Relaxed surfaces of SrCe6O12 (R-3)

Miller indices refer to the conventional cell with roughly a = 10.3 Å, c = 9.5 Å. A slab's termination, or an adsorbate's site, needn't be the most stable one. Unless it was free, the lattice is the bulk crystal's, which may come from another functional.

A (21-31) slab (24 Ce, 48 O and 4 Sr atoms, net moment 8 μB), relaxed in r2SCAN:
76
Lattice="6.7736 0 0 -3.1397 13.542 0 0 0 27.1975" pbc="T T F"
O -1.026 5.848 7.966
O 2.55 7.728 7.968
O -0.778 13.326 8.1
O 2.3 4.03 8.163
O -1.126 9.921 8.208
O 2.467 11.312 8.202
Ce 0.097 7.774 8.589
Sr 3.652 13.431 8.718
Ce 0.316 11.62 8.758
Ce 3.574 5.798 8.864
Ce 3.474 9.467 8.859
Ce 3.125 1.971 8.952
Ce 0.188 4.163 8.995
O 0.959 2.034 9.423
O 4.785 3.655 9.454
O 4.535 0.277 9.558
O 1.067 6.078 9.648
O 4.807 7.721 9.775
O 1.187 9.346 9.813
O 0.021 11.717 10.978
O 3.544 5.607 11.143
O 3.615 9.933 11.108
O -2.953 13.38 11.148
O 3.176 2.142 11.231
O 0.145 3.807 11.324
Ce 4.459 0.046 11.775
Ce 4.725 3.889 11.901
Ce 1.014 1.767 11.969
Sr 1.267 5.857 12.032
Ce 1.36 9.871 12.03
Ce 4.476 7.816 12.06
Ce -2.026 11.631 12.194
O 2.329 7.931 12.66
O -0.82 9.553 12.694
O 2.254 11.803 12.747
O -1.065 6.086 12.774
O 5.581 1.737 12.869
O -0.739 13.532 13.009
O 4.373 4.004 14.188
O 1.193 2.257 14.329
O 1.38 5.733 14.45
O -2.074 11.45 14.424
O 4.453 7.983 14.503
O 1.305 9.605 14.537
Ce -1.113 5.905 15.004
Ce -0.842 9.72 15.137
Ce 5.759 2.227 15.228
Ce 2.274 7.665 15.168
Sr 2.367 11.679 15.165
Ce 2.048 0.105 15.296
Ce 2.315 3.948 15.422
O 6.629 0.187 15.873
O 3.598 1.852 15.966
O -0.187 4.156 16.05
O 0.019 7.603 16.09
O 0.089 11.929 16.055
O 3.613 5.819 16.219
O 2.447 8.19 17.384
O -1.173 9.815 17.422
O 2.567 11.458 17.55
O 2.239 3.717 17.64
O 1.989 0.339 17.743
O 5.815 1.96 17.774
Ce 3.648 2.023 18.245
Ce 3.446 13.373 18.202
Ce 0.16 8.069 18.339
Ce 0.06 11.738 18.334
Ce 3.318 5.916 18.439
Sr -0.018 4.105 18.48
Ce 3.536 9.762 18.608
O 1.167 6.224 18.995
O 4.76 7.615 18.99
O 1.334 13.506 19.035
O 4.412 4.21 19.098
O 1.084 9.808 19.23
O -2.114 11.688 19.232

A (0001) slab (24 Ce, 48 O and 4 Sr atoms, net moment 8 μB), relaxed in r2SCAN:
76
Lattice="10.4007 0 0 5.2003 9.0072 0 0 0 26.9778" pbc="T T F"
O 2.414 0.508 7.884
O 8.754 1.836 7.884
O 4.433 6.663 7.884
Sr 0 0 8.386
O 11.666 4.393 8.352
O 8.372 5.715 8.352
O 11.164 7.907 8.352
Ce 9.479 3.689 8.719
Ce 12.867 6.364 8.719
Ce 8.856 7.961 8.719
Ce 6.844 1.087 8.985
Ce 2.72 2.537 8.985
Ce 6.037 5.383 8.985
O 4.52 1.095 9.434
O 7.192 3.367 9.434
O 3.889 4.545 9.434
O 11.155 1.97 9.763
O 6.529 7.369 9.763
O 13.518 8.676 9.763
O 9.564 3.877 10.918
O 12.662 6.344 10.918
O 8.977 7.793 10.918
O 6.579 1.33 11.305
O 3.062 2.645 11.305
O 5.96 5.032 11.305
Sr 10.401 6.005 11.79
Ce 4.391 0.719 11.854
Ce 7.582 3.443 11.854
Ce 3.628 4.845 11.854
Ce 11.185 2.273 12.014
Ce 6.777 7.192 12.014
Ce 13.241 8.55 12.014
O 2.074 0.35 12.544
O 9.061 1.621 12.544
O 4.466 7.037 12.544
O 11.77 4.288 12.89
O 8.229 5.677 12.89
O 11.203 8.049 12.89
O 4.398 0.958 14.088
O 7.372 3.33 14.088
O 3.831 4.719 14.088
O 11.135 1.971 14.434
O 6.54 7.386 14.434
O 13.527 8.658 14.434
Ce 2.36 0.457 14.963
Ce 8.824 1.815 14.963
Ce 4.416 6.734 14.963
Ce 11.973 4.162 15.123
Ce 8.019 5.565 15.123
Ce 11.21 8.288 15.123
Sr 5.2 3.002 15.188
O 9.641 3.975 15.673
O 12.539 6.362 15.673
O 9.022 7.678 15.673
O 6.624 1.214 16.059
O 2.939 2.664 16.059
O 6.037 5.13 16.059
O 2.083 0.331 17.215
O 9.072 1.638 17.215
O 4.446 7.037 17.215
O 11.712 4.462 17.543
O 8.409 5.64 17.543
O 11.081 7.912 17.543
Ce 9.564 3.624 17.993
Ce 12.881 6.47 17.993
Ce 8.757 7.92 17.993
Ce 6.745 1.047 18.259
Ce 2.734 2.643 18.259
Ce 6.122 5.318 18.259
Sr 0 0 18.592
O 4.437 1.1 18.626
O 7.229 3.293 18.626
O 3.935 4.614 18.626
O 11.168 2.345 19.094
O 6.847 7.171 19.094
O 13.187 8.499 19.094

A (3-1-21) slab (24 Ce, 48 O and 4 Sr atoms, net moment 8 μB), relaxed in r2SCAN:
76
Lattice="6.7736 0 0 3.1397 13.542 0 0 0 30.1232" pbc="T T F"
O 7.145 11.199 7.944
Ce 8.001 12.903 8.792
O 6.039 7.868 8.874
O 3.318 12.416 9.02
Ce 6.972 9.523 9.323
O 5.678 1.336 9.414
O 2.162 8.776 10.048
Ce 1.054 0.822 10.142
Sr 5.681 5.866 10.092
O 3.263 0.122 10.205
O 2.311 2.703 10.557
Ce 3.4 10.67 10.608
O 8.029 11.454 10.577
O 7.849 5.666 11.035
O 5.579 10.054 11.085
Ce 4.425 2.084 11.259
O 4.209 12.559 11.611
O 5.394 4.065 11.707
Ce 2.298 7.281 11.81
O 6.906 1.784 11.888
O 4.48 6.88 11.914
Ce 6.41 12.21 12.112
Ce 1.155 3.765 12.281
O 3.205 9.408 12.568
O 4.469 0.43 12.787
Ce 5.427 8.645 13.103
O 3.213 2.912 13.199
O 7.617 8.002 13.375
Sr 6.756 0.056 13.559
O 2.405 5.649 13.555
Ce 4.552 4.816 13.707
O 6.747 10.663 13.712
O 5.438 13.152 14.198
O 6.768 4.134 14.326
Ce 8.821 9.82 14.523
O 5.454 6.685 14.593
Ce 3.509 1.392 14.938
O 4.525 9.48 15.009
O 2.966 11.758 15.114
Ce 7.616 6.305 15.185
O 5.67 1.012 15.53
Ce 5.443 11.419 15.6
O 4.356 3.562 15.798
O 2.053 8.086 15.925
Ce 6.572 2.88 16.416
O 7.518 10.576 16.411
O 1.946 2.047 16.568
Sr 4.369 7.64 16.564
O 6.647 13.236 16.748
O 1.138 4.785 16.924
Ce 8.837 12.594 17.021
O 6.655 7.267 17.336
O 4.286 11.831 17.555
Ce 3.196 3.932 17.842
Ce 7.854 9.029 18.011
O 6.645 0.817 18.209
O 4.218 5.913 18.235
Ce 2.053 0.415 18.314
O 5.731 3.631 18.416
O 3.282 8.68 18.512
Ce 6.7 5.612 18.864
O 8.686 11.185 19.038
O 3.275 2.031 19.088
O 6.236 9.785 19.546
Ce 4.09 10.569 19.515
O 2.04 4.994 19.566
O 7.861 7.574 19.919
Sr 5.443 1.831 20.032
Ce 3.297 6.874 19.981
O 5.329 12.462 20.075
O 5.447 6.361 20.71
Ce 7.292 11.716 20.8
O 4.173 8.823 21.103
O 8.225 13.371 21.25
Ce 6.264 8.335 21.332
O 7.119 10.039 22.18

A (10-10) slab (24 Ce, 48 O and 4 Sr atoms, net moment 8 μB), relaxed in r2SCAN:
76
Lattice="9.403 0 0 0 10.4007 0 0 0 27.3497" pbc="T T F"
O 7.949 8.747 7.946
O 3.692 9.059 8.023
O 0.829 0.703 8.225
O 5.366 0.811 8.238
Ce 5.955 9.1 8.154
Ce 3.091 0.718 8.644
O 7.507 3.119 8.803
Ce 0.166 2.635 8.947
O 2.408 2.881 8.898
Sr 6.402 5.215 9.138
O 5.302 7.318 9.343
O 0.787 7.316 9.609
Ce 9.247 9.43 9.668
Ce 3.043 7.655 9.773
Ce 6.303 1.675 10.222
O 2.114 9.677 10.165
O 6.692 9.732 10.202
O 8.826 1.287 10.542
O 4.075 1.417 10.537
O 5.315 3.865 10.743
O 0.611 3.852 10.803
Ce 3.054 3.59 11.021
O 2.593 5.894 11.144
O 7.294 6.02 11.14
Ce 0.139 6.061 11.405
Ce 6.395 8.005 11.746
O 4.094 8.181 11.784
O 8.76 8.352 11.792
Sr 3.136 0.003 12.256
O 6.799 2.079 12.467
O 2.133 2.2 12.521
Ce 9.297 2.386 12.615
Ce 6.182 4.35 12.856
O 8.399 4.375 13.065
O 3.779 4.416 13.19
O 0.987 6.606 13.385
Ce 3.246 6.739 13.354
O 5.71 6.519 13.536
O 6.828 9.082 13.813
Ce 9.292 8.862 13.996
O 2.147 8.995 13.964
O 8.758 0.784 14.16
O 4.138 0.825 14.285
Ce 6.356 0.85 14.494
Ce 3.24 2.814 14.735
O 1.002 3.001 14.829
O 5.738 3.121 14.883
Sr 9.402 5.198 15.094
O 3.778 7.249 15.558
O 8.444 7.42 15.565
Ce 6.142 7.596 15.603
Ce 2.995 9.54 15.944
O 5.243 9.581 16.209
O 0.541 9.707 16.205
Ce 0.08 1.61 16.329
O 2.523 1.348 16.547
O 7.223 1.335 16.607
O 8.462 3.784 16.812
O 3.712 3.913 16.808
Ce 6.234 3.526 17.127
O 5.845 5.869 17.148
O 1.02 5.924 17.184
Ce 0.091 7.946 17.576
Ce 3.29 6.171 17.682
O 2.348 8.285 17.741
O 7.236 8.283 18.007
Sr 6.135 10.386 18.212
Ce 2.969 2.565 18.402
O 5.031 2.081 18.547
O 0.727 2.319 18.452
Ce 0.043 4.483 18.706
O 7.171 4.389 19.112
O 2.306 4.497 19.124
Ce 6.583 6.501 19.195
O 8.846 6.542 19.326
O 4.588 6.854 19.403

A (11-20) slab (24 Ce, 48 O and 4 Sr atoms, net moment 8 μB), relaxed in r2SCAN:
76
Lattice="8.6807 0 0 3.7808 13.009 0 0 0 25.9807" pbc="T T F"
Sr 12.351 12.95 7.808
O 1.282 3.77 8.472
O 3.358 10.785 8.525
O 1.989 0.418 8.575
O 4.632 1.153 8.715
O 6.379 7.649 8.695
Ce 2.804 2.484 8.805
Ce 4.643 9.053 8.871
O 6.965 3.913 9.2
O 3.766 7.136 9.223
O 8.928 10.42 9.222
Ce 5.496 5.661 9.543
Ce 7.468 12.103 9.524
O 7.803 0.466 9.88
O 4.34 3.693 9.905
O 9.599 6.865 9.949
O 6.272 10.164 9.908
Ce 8.014 8.424 10.109
Ce 6.121 2.011 10.166
Ce 8.866 4.603 10.299
Ce 10.753 11.052 10.506
O 7.201 6.061 10.825
O 2.05 2.567 10.924
O 3.831 9.29 10.95
O 9.153 12.552 10.886
Ce 2.575 7.325 11.325
O 6.225 12.468 11.476
Ce 0.636 0.884 11.559
O 7.863 2.77 11.624
O 4.364 5.909 11.569
O 9.733 9.201 11.591
O 5.141 2.192 12.168
Ce 3.601 3.844 12.206
O 1.628 5.271 12.156
O 7.017 8.67 12.175
Ce 5.517 10.395 12.24
O 3.484 11.881 12.268
Sr 4.314 0.029 12.984
Sr 6.257 6.476 12.997
O 10.868 7.633 13.713
Ce 8.835 9.119 13.741
O 8.943 1.234 13.825
Ce 6.97 2.66 13.775
O 5.43 4.312 13.813
O 7.335 10.843 13.806
O 6.207 0.596 14.411
O 2.708 3.735 14.357
Ce 9.935 5.62 14.422
O 4.619 10.313 14.389
O 8.127 7.046 14.505
Ce 11.776 12.188 14.656
O 10.521 10.224 15.031
O 8.521 3.937 15.056
O 5.199 6.961 15.095
O 3.37 0.443 15.156
Ce 3.599 8.462 15.474
Ce 1.705 1.902 15.681
Ce 4.45 4.493 15.815
Ce 6.338 11.089 15.871
O 4.753 12.649 16.032
O 6.231 2.811 16.076
O 2.768 6.039 16.101
O 8.08 9.349 16.073
Ce 5.075 0.843 16.437
Ce 6.884 7.41 16.456
O 3.606 2.592 16.781
O 5.423 9.093 16.758
O 10.585 12.377 16.758
Ce 9.709 10.46 17.11
Ce 7.767 4.021 17.176
O 5.939 5.351 17.265
O 7.973 11.865 17.286
O 8.582 6.087 17.405
O 9.289 2.734 17.508
O 10.994 8.728 17.456
Sr 2.001 6.563 18.173

A (4-1-32) slab (30 Ce, 60 O and 5 Sr atoms, net moment 10 μB), relaxed in r2SCAN:
95
Lattice="6.7736 0 0 1.9284 19.6498 0 0 0 27.5841" pbc="T T F"
O 5.949 2.433 8.023
O 7.082 11.839 7.992
O 5.944 8.508 8.385
Ce 1.108 1.698 8.478
O 3.234 0.904 8.571
Ce 7.987 13.387 9.045
Ce 6.964 9.989 9.129
O 2.328 3.383 9.191
O 3.324 12.861 9.172
Sr 5.648 6.34 9.288
O 2.99 19.258 9.338
Ce 4.485 2.498 9.67
O 2.172 9.148 9.731
O 2.051 15.24 9.913
Ce 4.99 18.818 9.972
O 1.029 6.087 10.26
O 0.281 2.1 10.464
Ce 3.422 10.916 10.532
Ce 4.2 14.599 10.493
O 5.431 4.329 10.603
O 1.266 11.719 10.621
O 6.406 13.994 10.58
O 4.458 0.577 10.933
O 5.616 10.229 10.995
O 5.416 16.727 10.957
Ce 1.178 3.996 11.142
O 4.475 7.032 11.309
Ce 2.298 7.479 11.299
Sr 8.629 19.635 11.507
O 4.238 12.637 11.75
O 3.236 2.969 11.79
Ce 7.589 15.75 11.849
O 4.187 19.165 12.047
Ce 6.426 12.204 12.278
O 3.196 9.447 12.364
O 3.324 15.316 12.39
Ce 4.561 4.748 12.659
O 2.398 5.561 12.692
Ce 5.433 8.586 12.803
O 1.756 17.569 12.755
O 0.859 7.91 12.996
O 7.618 13.892 13.147
Ce 3.527 1.152 13.161
O 6.764 4.007 13.176
Ce 4.213 17.186 13.188
O 5.695 0.642 13.665
O 6.791 10.483 13.756
Sr 3.14 13.361 13.792
O 6.262 16.239 13.828
O 5.43 6.43 13.919
O 4.36 3.065 14.408
Ce 0.824 5.92 14.423
Ce 2.066 9.536 14.396
O 5.435 12.83 14.438
O 5.42 18.812 14.588
O 4.524 9.153 14.829
Ce 7.62 18.136 14.781
O 1.953 1.511 14.892
Ce 6.564 2.325 14.926
O 2.955 11.406 15.194
O 3.083 17.275 15.22
Ce 6.627 14.518 15.306
O 2.092 7.557 15.537
Ce 5.464 10.972 15.735
O 1.115 4.103 15.794
O 2.042 14.085 15.834
Sr 4.424 7.087 16.077
O 6.65 0.041 16.275
Ce 3.982 19.243 16.285
Ce 3.173 3.077 16.442
O 7.637 9.996 16.627
O 7.437 16.493 16.589
O 6.666 6.495 16.651
O 5.694 2.744 16.982
O 6.647 12.728 17.004
O 5.013 15.003 16.963
O 4.07 4.973 17.121
Ce 2.079 12.123 17.091
Ce 2.857 15.806 17.052
O 3.322 0.986 17.325
Ce 1.29 7.905 17.612
O 4.228 11.482 17.671
Ce 6.64 4.575 17.914
O 4.108 17.574 17.853
O 3.289 7.464 18.246
Sr 5.477 0.733 18.296
O 2.023 3.689 18.393
O 2.955 13.861 18.412
Ce 5.066 13.335 18.539
Ce 6.089 16.733 18.455
O 1.117 6.168 19.013
Ce 3.244 5.375 19.106
O 7.109 18.214 19.199
O 5.176 4.64 19.561
O 5.971 14.883 19.592

A (01-12) slab (18 Ce, 36 O and 3 Sr atoms, net moment 6 μB), relaxed in r2SCAN:
57
Lattice="6.7736 0 0 0 10.4007 0 0 0 29.0057" pbc="T T F"
O 4.138 4.074 7.93
O 2.13 6.851 8.684
Ce 4.053 6.036 8.785
Ce 3.3 2.597 9.278
O 1.154 2.862 9.271
O 4.296 8.14 9.51
Ce 2.2 8.813 10.025
Sr 0.937 5.193 10.072
O 2.417 0.749 10.378
O 3.237 4.522 10.397
O 5.513 5.95 10.451
O 0.015 9.755 10.565
Ce 0.229 1.6 10.834
O 4.748 2.153 11.093
O 1.296 7.334 11.364
Ce 5.61 8.033 11.436
O 0.127 3.818 11.974
O 3.499 9.072 11.969
Ce 4.722 4.412 12.16
Ce 3.277 0.844 12.686
O 1.114 1.424 12.84
O 4.332 6.538 12.934
O 3.279 3.116 13.447
Ce 2.268 7.58 13.418
O 6.579 8.18 13.496
Ce 1.081 3.636 14.032
O 5.589 4.462 14.43
Sr 0 0 14.503
O 4.501 0.821 14.534
O 2.272 9.58 14.472
O 1.185 5.939 14.576
Ce 5.693 6.765 14.973
O 0.195 2.221 15.51
Ce 4.506 2.821 15.588
O 3.495 7.285 15.559
O 2.442 3.863 16.072
O 5.66 8.977 16.165
Ce 3.497 9.557 16.319
Ce 2.052 5.988 16.846
O 3.275 1.329 17.037
O 6.647 6.582 17.032
Ce 1.164 2.368 17.57
O 5.478 3.067 17.642
O 2.026 8.247 17.912
Ce 6.545 8.8 18.172
O 6.759 0.646 18.441
O 1.261 4.451 18.555
O 3.536 5.878 18.609
O 4.357 9.652 18.628
Sr 5.837 5.207 18.933
Ce 4.574 1.587 18.981
O 2.478 2.261 19.496
O 5.62 7.539 19.735
Ce 3.474 7.804 19.728
Ce 2.72 4.365 20.22
O 4.644 3.55 20.322
O 2.635 6.327 21.076
